Relaxed structures from a DFT study of interstitial O in amorphous In-Ga-Zn oxide (In:Ga:Zn = 1:3:2)

They can include metastable forms and reference structures, such as a clean host or a free molecule. Learned potentials proposed many of the starting structures, and made any amorphous part.

A periodic cell (Ga36In12O97Zn24), relaxed in r2SCAN:
169
Lattice="12.8947 0 0 0 12.8947 0 0 0 12.8947" pbc="T T T"
O 11.607 0.007 0.162
O 6.585 10.007 0.167
O 9.237 10.678 0.151
O 9.596 2.721 0.365
Ga 10.441 4.369 0.364
O 10.83 8.274 0.378
O 6.288 6.847 0.462
Ga 0.611 4.966 0.644
O 6.286 12.668 0.614
Zn 3.4 3.137 0.704
O 3.315 7.422 0.671
O 6.952 2.863 0.817
O 12.138 3.721 0.867
In 5.156 8.522 1.024
O 0.91 9.81 1.243
O 4.128 10.392 1.186
Ga 7.653 11.396 1.329
In 6.682 4.944 1.42
Zn 2.337 11.16 1.406
Ga 6.107 1.347 1.495
O 0.274 6.586 1.496
Ga 9.991 9.525 1.521
O 2.077 4.287 1.56
Zn 1.726 7.941 1.607
O 8.921 12.874 1.625
O 10.259 5.614 1.694
Ga 11.414 7.053 1.651
Ga 10.704 12.487 1.74
O 0.829 1.445 1.921
Zn 8.835 1.907 2.131
O 4.436 1.985 2.065
O 11.153 10.795 2.238
O 8.354 9.742 2.382
O 5.042 4.647 2.74
In 12.155 2.563 2.823
Zn 4.684 11.426 2.863
O 2.938 12.288 2.854
Zn 2.417 1.237 2.982
O 5.025 7.837 3.047
O 11.023 8.263 2.983
O 7.111 1.5 3.073
O 7.85 5.327 3.099
O 6.549 11.45 3.053
O 11.232 0.602 3.185
In 12.66 9.764 3.246
Ga 9.62 4.941 3.321
O 10.007 3.101 3.353
Ga 1.86 4.384 3.358
O 1.474 8.573 3.499
Ga 4.644 3.038 3.616
Ga 4.507 6.176 3.61
O 0.074 4.327 3.733
O 2.687 5.946 3.872
O 2.793 2.931 4.021
Ga 7.7 10.276 4.028
O 0.671 11.518 4.087
Ga 12.446 0.039 4.463
Ga 7.328 0.352 4.463
O 10.723 5.845 4.479
O 8.581 11.88 4.544
Zn 4.579 8.874 4.589
O 0.156 1.724 4.667
O 4.036 10.704 4.669
Ga 1.838 7.36 4.786
Ga 2.404 11.598 4.844
Zn 7.201 5.677 4.892
O 5.431 2.513 5.133
In 10.495 7.845 5.063
O 11.643 9.653 5.205
Ga 12.243 5.001 5.332
O 5.325 5.908 5.262
O 8.975 9.384 5.268
Zn 9.516 2.794 5.411
O 2.667 0.411 5.525
O 6.417 9.47 5.455
O 0.442 6.628 5.695
In 10.066 11.121 5.715
O 8.128 1.471 5.832
O 8.298 4.313 5.764
O 8.319 6.938 5.845
O 3.373 7.848 5.751
O 6.057 12.647 5.751
O 11.77 12.254 6.084
In 1.406 2.191 6.202
Zn 5.272 10.945 6.235
Zn 6.861 3.151 6.264
O 10.884 3.924 6.265
In 4.407 1.149 6.386
Ga 7.724 8.522 6.424
O 1.829 10.581 6.434
Zn 12.864 10.399 6.452
O 0.475 4.138 6.673
Ga 4.362 6.58 6.701
Zn 9.498 5.537 6.829
O 10.884 7.046 7.002
O 3.162 2.665 7.091
Zn 1.248 5.828 7.324
In 7.38 0.188 7.457
O 3.147 5.533 7.576
O 9.286 11.819 7.552
Zn 11.29 0.279 7.739
O 0.036 1.669 7.748
Ga 11.824 3.199 7.724
O 4.297 10.909 7.893
O 6.363 3.798 8.007
O 5.599 7.048 7.989
Ga 2.665 10.077 7.975
O 5.434 1.013 8.131
O 10.374 1.933 8.134
O 8.386 8.864 8.129
O 12.452 9.488 8.169
Ga 11.923 7.693 8.342
Ga 3.206 3.9 8.393
Zn 6.801 5.543 8.602
O 3.06 8.42 8.627
O 6.844 11.329 8.594
O 8.748 5.934 8.771
Ga 8.524 10.635 8.754
O 0.533 6.712 8.941
O 7.723 1.365 9.082
O 11.636 4.375 9.128
Ga 6.129 2.367 9.19
O 11.987 12.328 9.345
Ga 9.039 7.67 9.435
Ga 5.317 10.76 9.445
O 1.732 3.663 9.482
Ga 4.657 7.744 9.488
O 1.74 10.73 9.542
Ga 12.747 10.7 9.523
Zn 0.269 1.087 9.618
Ga 9.374 1.748 9.637
O 4.321 3.302 9.767
O 10.827 7.763 9.825
O 2.138 0.649 9.884
Zn 9.943 4.834 9.884
Zn 1.864 7.809 10.044
O 5.611 9.119 10.175
In 0.358 4.949 10.276
O 9.139 10.401 10.4
O 6.147 5.787 10.486
Zn 2.677 2.353 10.637
O 3.514 6.778 10.606
Ga 2.62 12.006 10.65
O 9.209 3.261 10.668
O 4.41 11.626 10.849
O 9.746 0.616 11.014
O 6.461 2.869 11.023
Ga 5.255 4.269 11.053
O 8.234 7.79 11.088
O 12.664 1.977 11.293
O 12.069 10.38 11.261
Zn 11.707 7.995 11.55
O 0.822 8.401 11.532
In 10.413 11.665 11.53
O 10.588 5.421 11.72
O 11.981 5.897 11.793
Ga 7.244 6.475 11.823
Zn 7.999 9.591 11.806
O 1.576 5.292 11.993
Zn 10.917 1.718 12.104
Ga 7.985 3.153 12.097
Ga 3.235 6.107 12.297
Ga 0.668 10.052 12.328
O 1.686 11.702 12.313
O 2.688 1.809 12.447
O 4.38 4.62 12.613
O 8.047 4.984 12.61
Zn 5.16 11.34 12.613
In 0.798 0.958 12.818

A periodic cell (Ga36In12O97Zn24), relaxed in HSE06:
169
Lattice="12.8947 0 0 0 12.8947 0 0 0 12.8947" pbc="T T T"
O 6.567 9.984 0.183
O 9.219 10.673 0.171
O 11.593 12.888 0.18
O 9.63 2.734 0.339
Ga 10.468 4.373 0.357
O 10.828 8.292 0.387
O 6.276 6.841 0.475
Ga 0.628 4.976 0.641
O 3.311 7.438 0.648
O 6.32 12.664 0.607
Zn 3.399 3.103 0.717
O 7.028 2.858 0.841
O 12.155 3.741 0.865
In 5.144 8.52 1.032
O 0.906 9.826 1.242
O 4.125 10.404 1.199
Ga 7.653 11.396 1.347
In 6.713 4.95 1.433
Zn 2.337 11.175 1.423
Ga 6.145 1.344 1.485
O 0.268 6.593 1.48
Ga 9.99 9.534 1.54
O 2.079 4.285 1.553
Ga 11.415 7.066 1.647
Zn 1.718 7.952 1.59
O 8.931 12.875 1.64
O 10.275 5.621 1.679
Ga 10.709 12.494 1.764
O 0.802 1.45 1.885
O 4.502 2.004 2.019
Zn 8.827 1.925 2.102
O 11.154 10.8 2.259
O 8.359 9.749 2.397
O 5.084 4.647 2.748
In 12.161 2.561 2.793
Zn 4.665 11.435 2.881
O 2.908 12.301 2.894
O 5.01 7.83 3.042
O 11.026 8.265 2.986
O 7.124 1.485 3.079
O 7.883 5.345 3.092
O 6.54 11.44 3.05
O 11.245 0.618 3.206
Zn 2.218 1.198 3.182
O 10.022 3.112 3.336
Ga 9.647 4.952 3.306
In 12.657 9.758 3.254
Ga 1.874 4.366 3.35
O 1.447 8.55 3.492
Ga 4.662 3.012 3.578
Ga 4.514 6.164 3.607
O 0.089 4.278 3.746
O 2.696 5.931 3.856
O 2.828 2.933 3.997
Ga 7.692 10.285 4.033
O 0.668 11.489 4.112
Ga 12.449 0.016 4.462
Ga 7.335 0.362 4.479
O 10.741 5.852 4.472
O 0.357 1.633 4.567
Zn 4.593 8.859 4.599
O 8.573 11.88 4.556
O 4.034 10.687 4.678
Ga 1.843 7.338 4.766
Zn 7.219 5.697 4.878
Ga 2.409 11.584 4.866
O 5.432 2.521 5.121
In 10.498 7.849 5.062
O 11.633 9.657 5.209
Ga 12.25 4.991 5.325
O 5.339 5.928 5.257
O 8.983 9.389 5.265
Zn 9.495 2.815 5.394
O 6.43 9.472 5.46
O 2.688 0.395 5.551
O 0.459 6.596 5.678
O 3.369 7.825 5.735
In 10.056 11.122 5.717
O 8.126 1.474 5.847
O 8.287 4.325 5.767
O 8.335 6.957 5.838
O 6.061 12.653 5.755
O 11.739 12.273 6.064
In 1.391 2.174 6.244
Zn 5.273 10.952 6.235
Zn 6.854 3.157 6.271
O 10.885 3.918 6.253
In 4.415 1.173 6.372
Ga 7.745 8.537 6.422
O 1.82 10.587 6.45
Zn 12.856 10.393 6.459
O 0.465 4.117 6.669
Ga 4.357 6.566 6.694
Zn 9.494 5.553 6.824
O 10.896 7.056 6.992
O 3.149 2.657 7.095
Zn 1.242 5.814 7.32
In 7.369 0.192 7.462
O 9.278 11.81 7.549
O 3.143 5.514 7.557
Zn 11.254 0.277 7.736
O 0.007 1.671 7.734
Ga 11.802 3.202 7.726
O 4.293 10.911 7.895
O 6.4 3.788 8.03
O 5.571 7.03 7.998
Ga 2.659 10.095 7.987
O 5.444 1.039 8.107
O 10.359 1.939 8.143
O 8.383 8.872 8.134
O 12.46 9.485 8.18
Ga 11.914 7.7 8.347
Ga 3.205 3.895 8.392
Zn 6.793 5.545 8.623
O 3.04 8.432 8.619
O 6.837 11.334 8.585
O 8.749 5.944 8.771
Ga 8.513 10.644 8.763
O 0.521 6.709 8.935
O 7.711 1.325 9.11
O 11.641 4.37 9.132
Ga 6.139 2.363 9.202
O 12.018 12.32 9.288
Ga 9.026 7.673 9.442
Ga 5.312 10.772 9.443
O 1.737 3.681 9.486
Ga 4.631 7.763 9.471
Ga 12.748 10.7 9.531
Zn 0.275 1.055 9.605
Ga 9.36 1.739 9.641
O 1.74 10.736 9.555
O 4.328 3.3 9.756
O 10.812 7.789 9.82
O 2.15 0.642 9.866
Zn 9.939 4.824 9.878
Zn 1.851 7.817 10.045
O 5.596 9.127 10.151
In 0.36 4.959 10.267
O 9.106 10.428 10.417
O 6.143 5.768 10.501
Zn 2.681 2.345 10.622
O 9.18 3.259 10.648
O 3.506 6.805 10.605
Ga 2.625 12.012 10.654
O 4.411 11.628 10.855
O 9.783 0.602 10.992
O 6.452 2.857 11.043
Ga 5.249 4.255 11.058
O 8.212 7.785 11.087
O 12.676 1.936 11.29
O 12.061 10.432 11.267
O 0.794 8.446 11.511
Zn 11.701 7.995 11.551
In 10.381 11.658 11.571
O 10.605 5.407 11.707
O 11.958 5.898 11.763
Ga 7.222 6.477 11.832
Zn 7.982 9.584 11.819
O 1.562 5.322 11.983
Zn 10.933 1.692 12.105
Ga 7.992 3.169 12.094
Ga 3.235 6.11 12.285
Ga 0.652 10.082 12.333
O 1.685 11.717 12.313
O 2.685 1.806 12.428
O 4.348 4.613 12.591
O 8.033 4.992 12.613
Zn 5.168 11.341 12.626
In 0.816 0.954 12.805

A periodic cell (Ga36In12O96Zn24), relaxed in r2SCAN:
168
Lattice="12.8947 0 0 0 12.8947 0 0 0 12.8947" pbc="T T T"
O 11.635 0.118 0.111
O 6.581 10.011 0.147
O 9.253 10.73 0.096
Ga 10.639 4.477 0.202
O 9.685 2.876 0.277
O 10.836 8.252 0.341
O 6.244 6.862 0.465
O 6.337 12.687 0.544
O 3.257 7.394 0.64
Zn 3.412 3.079 0.734
O 7.098 2.884 0.823
Ga 0.685 4.938 0.827
O 12.213 3.709 0.919
In 5.099 8.523 1.002
O 4.111 10.4 1.166
O 0.898 9.755 1.254
Ga 7.669 11.426 1.289
Ga 6.184 1.359 1.444
In 6.735 4.976 1.415
Zn 2.306 11.164 1.366
O 8.959 0.051 1.547
O 0.244 6.592 1.515
Ga 10.014 9.565 1.45
O 2.186 4.303 1.643
O 10.268 5.626 1.588
Ga 11.391 7.078 1.675
Zn 1.729 7.926 1.652
Ga 10.732 12.531 1.698
O 0.828 1.455 1.878
O 4.532 1.994 1.995
Zn 8.839 1.986 2.046
O 11.217 10.827 2.122
O 8.393 9.823 2.337
In 12.16 2.539 2.81
O 5.107 4.637 2.751
Zn 4.647 11.442 2.86
O 2.891 12.273 2.85
O 4.973 7.826 3.026
O 10.972 8.319 2.954
O 6.52 11.455 2.999
O 7.137 1.509 3.056
O 7.902 5.351 3.087
O 11.241 0.59 3.197
Zn 2.225 1.161 3.178
Ga 9.674 4.947 3.228
In 12.648 9.754 3.234
O 10.02 3.105 3.321
Ga 1.924 4.324 3.449
O 1.441 8.528 3.534
Ga 4.704 2.984 3.566
Ga 4.518 6.153 3.612
O 0.12 4.275 3.735
O 2.709 5.911 3.939
O 2.868 2.866 4.037
Ga 7.682 10.315 3.98
O 0.659 11.477 4.105
O 10.787 5.874 4.36
Ga 7.327 0.397 4.474
O 8.57 11.914 4.5
Ga 12.437 12.893 4.471
O 0.348 1.618 4.565
Zn 4.564 8.849 4.59
O 4.023 10.685 4.666
Ga 1.83 7.328 4.833
Zn 7.217 5.675 4.871
Ga 2.386 11.538 4.876
In 10.451 7.84 5.039
O 5.454 2.492 5.121
O 8.942 9.411 5.218
O 11.606 9.654 5.184
Ga 12.255 5.009 5.297
O 5.345 5.932 5.267
Zn 9.483 2.827 5.38
O 6.394 9.476 5.422
O 2.676 0.355 5.552
O 0.434 6.585 5.723
In 10.037 11.134 5.685
O 8.118 1.493 5.843
O 8.279 4.332 5.803
O 8.339 6.962 5.795
O 3.361 7.848 5.778
O 6.063 12.639 5.754
O 11.738 12.26 6.086
In 1.401 2.136 6.247
O 10.88 3.949 6.194
Zn 5.255 10.94 6.235
Zn 6.84 3.169 6.282
In 4.416 1.144 6.373
Ga 7.706 8.537 6.371
O 1.788 10.522 6.446
Zn 12.819 10.352 6.466
O 0.468 4.073 6.637
Ga 4.33 6.549 6.706
Zn 9.468 5.552 6.86
O 10.839 7.049 6.976
O 3.149 2.61 7.142
Zn 1.157 5.747 7.427
In 7.362 0.211 7.479
O 9.254 11.836 7.528
O 3.1 5.488 7.55
O 12.88 1.631 7.728
Ga 11.791 3.188 7.653
Zn 11.199 0.253 7.753
O 4.266 10.845 7.887
O 10.322 1.948 8.046
O 6.337 3.816 8.014
O 5.545 7.024 8.005
Ga 2.634 10.005 7.983
O 5.436 1.032 8.133
O 8.349 8.881 8.088
O 12.311 9.505 8.177
Ga 11.884 7.667 8.337
Ga 3.174 3.888 8.414
Zn 6.783 5.555 8.615
O 6.802 11.334 8.605
O 2.985 8.361 8.667
Ga 8.486 10.647 8.723
O 8.725 5.946 8.785
O 0.431 6.685 8.932
O 7.72 1.397 9.106
O 11.64 4.333 9.068
Ga 6.126 2.393 9.202
Ga 8.975 7.697 9.405
Ga 5.279 10.711 9.445
O 11.943 12.341 9.363
O 1.733 3.596 9.526
Ga 4.578 7.689 9.51
O 1.686 10.691 9.524
Ga 12.697 10.69 9.531
Zn 0.241 1.078 9.591
Ga 9.371 1.885 9.591
O 4.329 3.281 9.769
O 10.761 7.652 9.822
O 2.052 0.584 9.983
Zn 10.085 5.039 9.969
Zn 1.736 7.642 10.039
O 5.541 9.071 10.186
O 9.13 10.433 10.359
O 6.07 5.838 10.479
Zn 2.765 2.268 10.607
O 9.238 3.415 10.597
In 0.146 4.37 10.586
O 3.421 6.692 10.599
Ga 2.564 11.909 10.68
O 4.371 11.598 10.844
O 9.793 0.718 10.943
O 6.487 2.942 11.032
Ga 5.226 4.295 11.057
O 8.196 7.831 11.069
O 12.667 2.191 11.237
O 12.044 10.442 11.267
O 0.66 8.286 11.53
In 10.402 11.735 11.451
O 11.292 5.416 11.633
Zn 11.644 7.644 11.553
Ga 7.171 6.542 11.8
Zn 8.001 9.636 11.785
Zn 10.919 1.787 12.081
Ga 8.049 3.269 12.054
O 1.403 5.263 12.055
Ga 3.121 6.052 12.288
Ga 0.553 9.941 12.347
O 1.631 11.621 12.327
O 2.67 1.805 12.437
O 4.293 4.591 12.587
O 8.045 5.087 12.562
Zn 5.165 11.345 12.603
In 0.8 0.967 12.78

A periodic cell (Ga36In12O97Zn24, charge -1, net moment 1 μB), relaxed in r2SCAN:
169
Lattice="12.8947 0 0 0 12.8947 0 0 0 12.8947" pbc="T T T"
O 6.618 10.109 0.148
O 11.62 0.094 0.186
O 9.378 10.614 0.158
O 9.619 2.831 0.342
Ga 10.623 4.401 0.259
O 6.273 6.934 0.429
O 11.256 8.348 0.358
O 3.254 7.395 0.557
O 6.262 12.734 0.634
Zn 3.521 3.198 0.678
Ga 0.707 4.838 0.746
O 6.959 2.946 0.785
O 12.227 3.605 0.855
In 5.081 8.542 0.941
O 4.137 10.405 1.144
Zn 2.32 11.193 1.14
O 0.939 9.708 1.21
O 0.326 6.519 1.338
In 6.668 5.033 1.373
Ga 7.585 11.476 1.378
Ga 6.146 1.426 1.506
O 2.201 4.286 1.623
O 10.374 5.574 1.635
Ga 9.911 9.533 1.589
O 8.943 12.868 1.572
Zn 1.767 7.851 1.667
Ga 10.722 12.428 1.728
Ga 11.489 7.067 1.77
O 0.853 1.496 1.927
Zn 8.881 1.916 2.086
O 4.461 2.025 2.06
O 11.19 10.725 2.267
O 8.229 9.926 2.382
O 5.021 4.694 2.703
O 10.06 8.038 2.74
O 2.885 12.265 2.734
In 12.131 2.519 2.816
Zn 4.638 11.51 2.816
Zn 2.452 1.212 2.935
O 7.822 5.472 3.05
O 4.834 7.885 2.979
O 7.182 1.521 3.059
O 6.489 11.622 3.148
O 11.202 0.561 3.183
Ga 9.571 4.975 3.249
In 12.877 9.887 3.224
O 10.001 3.122 3.298
O 12.194 7.898 3.301
Ga 1.838 4.332 3.405
O 1.817 8.666 3.548
Ga 4.629 3.094 3.609
Ga 4.418 6.209 3.575
O 0.029 4.331 3.666
O 2.588 5.945 3.859
O 2.791 2.9 4.041
Ga 7.614 10.281 4.081
O 0.684 11.631 4.126
Zn 3.811 8.946 4.21
Ga 7.271 0.299 4.437
Ga 12.359 0.063 4.539
O 10.599 5.816 4.526
O 8.561 11.827 4.606
O 0.065 1.751 4.706
O 3.983 10.762 4.656
Ga 1.683 7.297 4.804
Zn 7.096 5.698 4.861
In 10.773 7.873 4.948
Ga 2.381 11.658 4.913
O 5.451 2.525 5.086
O 5.188 5.888 5.217
O 11.706 9.758 5.164
Zn 9.482 2.762 5.314
Ga 12.162 4.927 5.281
O 9.045 9.182 5.251
O 2.681 0.465 5.51
O 6.529 9.558 5.487
O 8.305 4.321 5.556
O 0.266 6.6 5.67
In 10.03 11.012 5.748
O 8.1 1.45 5.807
O 3.194 7.869 5.754
O 6.017 12.637 5.788
O 11.694 12.25 6.131
In 1.403 2.17 6.2
Zn 6.905 3.162 6.201
O 10.827 3.868 6.235
Zn 5.254 10.854 6.187
In 4.431 1.191 6.373
O 7.76 6.731 6.369
Ga 7.749 8.508 6.441
Zn 12.823 10.479 6.545
O 1.798 10.65 6.489
O 0.429 4.084 6.586
Ga 4.241 6.632 6.646
Zn 9.433 5.586 6.723
O 10.714 7.178 6.958
O 3.161 2.69 7.062
Zn 1.069 5.746 7.38
In 7.349 0.202 7.476
O 3.01 5.546 7.475
O 9.274 11.813 7.566
O 0.021 1.61 7.72
Ga 11.776 3.112 7.66
Zn 11.195 0.172 7.834
O 6.477 3.888 7.924
O 4.311 10.84 7.877
O 5.413 7.082 7.971
Ga 2.645 10.079 8.018
O 5.455 1.12 8.12
O 10.354 1.87 8.133
O 8.359 8.912 8.17
O 12.348 9.567 8.224
Ga 3.148 3.959 8.341
Zn 6.828 5.732 8.326
Ga 11.826 7.744 8.304
O 2.935 8.415 8.677
O 6.829 11.38 8.696
O 8.768 5.925 8.833
O 0.363 6.73 8.824
Ga 8.502 10.667 8.798
O 7.728 1.414 9.088
Ga 6.187 2.5 9.129
O 11.649 4.287 9.06
O 1.721 3.588 9.436
Ga 8.991 7.678 9.426
O 12.002 12.311 9.444
Ga 4.534 7.706 9.501
Ga 5.291 10.718 9.46
Zn 0.333 1.032 9.563
O 1.76 10.761 9.583
Ga 9.375 1.789 9.656
O 4.357 3.41 9.665
Ga 12.798 10.669 9.651
O 2.19 0.651 9.83
O 10.769 7.716 9.824
Zn 10.029 4.9 9.899
Zn 1.681 7.609 9.962
O 5.488 9.075 10.224
O 6.098 5.955 10.377
O 9.167 10.481 10.426
Zn 2.841 2.322 10.524
O 3.373 6.642 10.517
In 0.139 4.2 10.581
O 9.278 3.315 10.68
Ga 2.607 12.032 10.721
O 4.415 11.655 10.836
Ga 5.25 4.421 10.946
O 9.766 0.638 11.018
O 6.49 3.04 10.958
O 8.262 7.86 11.118
O 12.646 2.114 11.227
O 12.184 10.47 11.383
Zn 11.635 7.192 11.469
O 0.535 7.992 11.478
In 10.498 11.694 11.517
O 11.239 5.269 11.624
Ga 7.174 6.571 11.748
Zn 8.06 9.666 11.835
O 1.435 5.128 11.978
Zn 10.892 1.732 12.137
Ga 8.001 3.282 12.068
Ga 3.085 6.051 12.218
O 2.652 2.049 12.372
O 1.804 12.075 12.39
O 4.38 4.69 12.536
O 8.024 5.108 12.547
Ga 12.827 9.292 12.617
Zn 5.18 11.393 12.576
In 0.861 1.045 12.81

A periodic cell (Ga36In12O97Zn24, charge -1, net moment 1 μB), relaxed in HSE06:
169
Lattice="12.8947 0 0 0 12.8947 0 0 0 12.8947" pbc="T T T"
O 11.615 0.081 0.19
O 6.612 10.089 0.165
O 9.371 10.607 0.164
O 9.638 2.839 0.325
Ga 10.64 4.402 0.262
O 6.269 6.923 0.441
O 11.253 8.356 0.355
O 3.257 7.4 0.542
O 6.282 12.732 0.632
Zn 3.518 3.196 0.676
Ga 0.711 4.851 0.748
O 6.995 2.945 0.796
O 12.236 3.621 0.871
In 5.078 8.531 0.951
O 4.138 10.395 1.148
Zn 2.322 11.19 1.145
O 0.925 9.713 1.208
O 0.324 6.525 1.346
In 6.702 5.035 1.388
Ga 7.587 11.481 1.391
Ga 6.167 1.425 1.499
O 2.195 4.284 1.621
O 10.381 5.583 1.626
Zn 1.765 7.86 1.649
Ga 9.909 9.549 1.603
O 8.953 12.87 1.574
Ga 10.728 12.434 1.737
Ga 11.489 7.077 1.752
O 0.842 1.497 1.91
O 4.493 2.035 2.038
Zn 8.883 1.927 2.077
O 11.194 10.73 2.271
O 8.235 9.947 2.394
O 5.052 4.696 2.702
O 10.042 8.035 2.731
O 2.882 12.27 2.74
In 12.144 2.518 2.817
Zn 4.631 11.498 2.822
Zn 2.415 1.203 2.961
O 7.849 5.471 3.049
O 4.822 7.877 2.978
O 7.189 1.515 3.058
O 11.22 0.569 3.184
Ga 9.598 4.984 3.242
In 12.873 9.881 3.227
O 6.486 11.631 3.151
O 10.014 3.131 3.292
O 12.142 7.922 3.287
Ga 1.847 4.317 3.401
O 1.799 8.645 3.545
Ga 4.648 3.086 3.587
Ga 4.427 6.199 3.574
O 0.043 4.307 3.681
O 2.601 5.924 3.854
O 2.816 2.893 4.014
Ga 7.613 10.306 4.085
O 0.688 11.613 4.13
Zn 3.787 8.933 4.212
Ga 7.273 0.309 4.444
Ga 12.371 0.054 4.531
O 10.613 5.822 4.522
O 8.563 11.84 4.61
O 0.127 1.722 4.68
O 3.971 10.749 4.656
Ga 1.69 7.27 4.79
Zn 7.115 5.717 4.857
Ga 2.381 11.658 4.926
In 10.768 7.88 4.952
O 5.447 2.535 5.082
O 5.199 5.886 5.211
O 9.06 9.201 5.25
O 11.702 9.761 5.166
Zn 9.471 2.783 5.314
Ga 12.167 4.922 5.284
O 2.688 0.459 5.53
O 6.55 9.582 5.494
O 8.296 4.33 5.575
O 0.279 6.578 5.655
O 3.194 7.835 5.744
In 10.029 11.022 5.742
O 8.095 1.455 5.815
O 6.015 12.649 5.785
O 11.683 12.258 6.113
In 1.39 2.158 6.223
Zn 6.899 3.166 6.212
O 10.832 3.871 6.235
Zn 5.253 10.865 6.18
O 7.779 6.764 6.341
In 4.432 1.209 6.362
Ga 7.769 8.531 6.439
Zn 12.816 10.48 6.547
O 1.79 10.66 6.497
O 0.424 4.072 6.593
Ga 4.244 6.605 6.64
Zn 9.419 5.606 6.73
O 10.723 7.189 6.948
O 3.146 2.679 7.065
Zn 1.072 5.744 7.376
In 7.343 0.204 7.47
O 3.013 5.524 7.472
O 9.269 11.806 7.557
O 0.01 1.617 7.721
Ga 11.77 3.12 7.665
Zn 11.191 0.18 7.823
O 6.497 3.872 7.949
O 4.303 10.851 7.874
O 5.396 7.051 7.982
Ga 2.637 10.104 8.025
O 5.464 1.134 8.096
O 10.352 1.876 8.142
O 8.366 8.921 8.173
O 12.345 9.576 8.232
Ga 3.146 3.944 8.345
Ga 11.819 7.759 8.302
Zn 6.813 5.71 8.39
O 2.918 8.433 8.66
O 6.825 11.383 8.677
O 8.769 5.93 8.834
O 0.358 6.751 8.801
Ga 8.496 10.676 8.797
O 7.724 1.38 9.1
Ga 6.197 2.483 9.139
O 11.665 4.274 9.08
Ga 8.983 7.679 9.427
Ga 5.287 10.735 9.449
O 12.019 12.315 9.414
O 1.731 3.588 9.454
Ga 4.504 7.735 9.473
Zn 0.341 1.018 9.558
O 1.755 10.764 9.595
Ga 9.367 1.78 9.657
O 4.363 3.399 9.661
Ga 12.792 10.678 9.654
O 2.195 0.64 9.838
O 10.758 7.721 9.818
Zn 10.035 4.89 9.899
Zn 1.668 7.615 9.953
O 5.476 9.086 10.188
O 6.11 5.918 10.399
O 9.136 10.509 10.434
Zn 2.852 2.308 10.524
O 3.368 6.677 10.515
In 0.147 4.172 10.597
O 9.254 3.311 10.664
Ga 2.611 12.028 10.73
O 4.417 11.652 10.84
O 9.794 0.63 11.005
O 6.484 3.013 10.975
Ga 5.252 4.395 10.952
O 8.241 7.854 11.111
O 12.662 2.105 11.242
O 12.167 10.489 11.382
Zn 11.639 7.192 11.456
O 0.521 8.02 11.469
In 10.473 11.687 11.539
O 11.247 5.265 11.626
Ga 7.166 6.566 11.76
Zn 8.052 9.659 11.843
O 1.42 5.147 11.975
Zn 10.901 1.714 12.142
Ga 8.005 3.288 12.067
Ga 3.083 6.059 12.201
O 2.65 2.046 12.371
O 1.81 12.081 12.395
O 4.352 4.686 12.51
O 8.019 5.107 12.553
Ga 12.811 9.308 12.615
Zn 5.191 11.384 12.584
In 0.876 1.043 12.808
